Relaxed structures: PtSbAs

In PtSbAs, a fraction x of the Sb atoms was replaced by Bi. Every composition used one cell of 12 atoms with 4 of these sites, and the atoms and the lattice relaxed.

PtSbAs (P213), relaxed in PBEsol (VASP):
{"group": "P2_13", "cell": {"a": 6.224}, "sites": [["As", "4a", 0.1219, 0.8781, 0.3781], ["Pt", "4a", 0.0098, 0.0098, 0.0098], ["Sb", "4a", 0.1213, 0.6213, 0.8787]]}

PtSbAs (P213), relaxed in LDA (GPAW):
{"group": "P2_13", "cell": {"a": 6.177}, "sites": [["As", "4a", 0.1215, 0.8785, 0.3785], ["Pt", "4a", 0.0093, 0.0093, 0.0093], ["Sb", "4a", 0.1211, 0.6211, 0.8789]]}

Pt4BiSb3As4 (R3), relaxed in PBEsol (VASP):
{"group": "R3", "cell": {"a": 8.895, "c": 10.722}, "sites": [["As", "3a", 0, 0, 0.6257], ["As", "9b", 0.0847, 0.6722, 0.7922], ["Bi", "3a", 0, 0, 0.3755], ["Pt", "3a", 0, 0, 0.0108], ["Pt", "9b", 0.1634, 0.8166, 0.329], ["Sb", "9b", 0.0053, 0.2521, 0.8748]]}

Pt4BiSb3As4 (R3), relaxed in LDA (GPAW):
{"group": "R3", "cell": {"a": 8.824, "c": 10.649}, "sites": [["As", "3a", 0, 0, 0.6254], ["As", "9b", 0.0849, 0.6725, 0.7924], ["Bi", "3a", 0, 0, 0.3756], ["Pt", "3a", 0, 0, 0.0103], ["Pt", "9b", 0.1636, 0.8174, 0.3292], ["Sb", "9b", 0.0054, 0.2522, 0.8747]]}

Pt2BiSbAs2 (P21), relaxed in PBEsol (VASP):
{"group": "P2_1", "cell": {"a": 6.289, "b": 6.289, "c": 6.29, "beta": 91.38}, "sites": [["As", "2a", 0.1321, 0.1216, 0.1212], ["As", "2a", 0.3768, 0.3761, 0.6245], ["Bi", "2a", 0.1246, 0.6231, 0.3739], ["Pt", "2a", 0.2411, 0.4865, 0.9808], ["Pt", "2a", 0.2714, 0.0159, 0.4898], ["Sb", "2a", 0.3713, 0.8768, 0.8798]]}

Pt2BiSbAs2 (P21), relaxed in LDA (GPAW):
{"group": "P2_1", "cell": {"a": 6.241, "b": 6.241, "c": 6.242, "beta": 91.23}, "sites": [["As", "2a", 0.1237, 0.3763, 0.3759], ["As", "2a", 0.3679, 0.1212, 0.879], ["Bi", "2a", 0.3751, 0.623, 0.6258], ["Pt", "2a", 0.2298, 0.015, 0.5096], ["Pt", "2a", 0.2583, 0.4873, 0.0181], ["Sb", "2a", 0.1288, 0.8771, 0.1202]]}

Pt4Bi3SbAs4 (R3), relaxed in PBEsol (VASP):
{"group": "R3", "cell": {"a": 8.878, "c": 11.101}, "sites": [["As", "3a", 0, 0, 0.881], ["As", "9b", 0.0007, 0.7518, 0.3737], ["Bi", "9b", 0.001, 0.2509, 0.6262], ["Pt", "3a", 0, 0, 0.4806], ["Pt", "9b", 0.0059, 0.5232, 0.5056], ["Sb", "3a", 0, 0, 0.1217]]}

Pt4Bi3SbAs4 (R3), relaxed in LDA (GPAW):
{"group": "R3", "cell": {"a": 8.818, "c": 10.992}, "sites": [["As", "3a", 0, 0, 0.8809], ["As", "9b", 0.0011, 0.7519, 0.3738], ["Bi", "9b", 0.0005, 0.2506, 0.6262], ["Pt", "3a", 0, 0, 0.4818], ["Pt", "9b", 0.0054, 0.5216, 0.5053], ["Sb", "3a", 0, 0, 0.1216]]}

PtBiAs (P213), relaxed in PBEsol (VASP):
{"group": "P2_13", "cell": {"a": 6.353}, "sites": [["As", "4a", 0.1232, 0.8768, 0.3768], ["Bi", "4a", 0.1253, 0.6253, 0.8747], ["Pt", "4a", 0.0207, 0.0207, 0.0207]]}

PtBiAs (P213), relaxed in LDA (GPAW):
{"group": "P2_13", "cell": {"a": 6.303}, "sites": [["As", "4a", 0.1229, 0.8771, 0.3771], ["Bi", "4a", 0.1252, 0.6252, 0.8748], ["Pt", "4a", 0.0195, 0.0195, 0.0195]]}
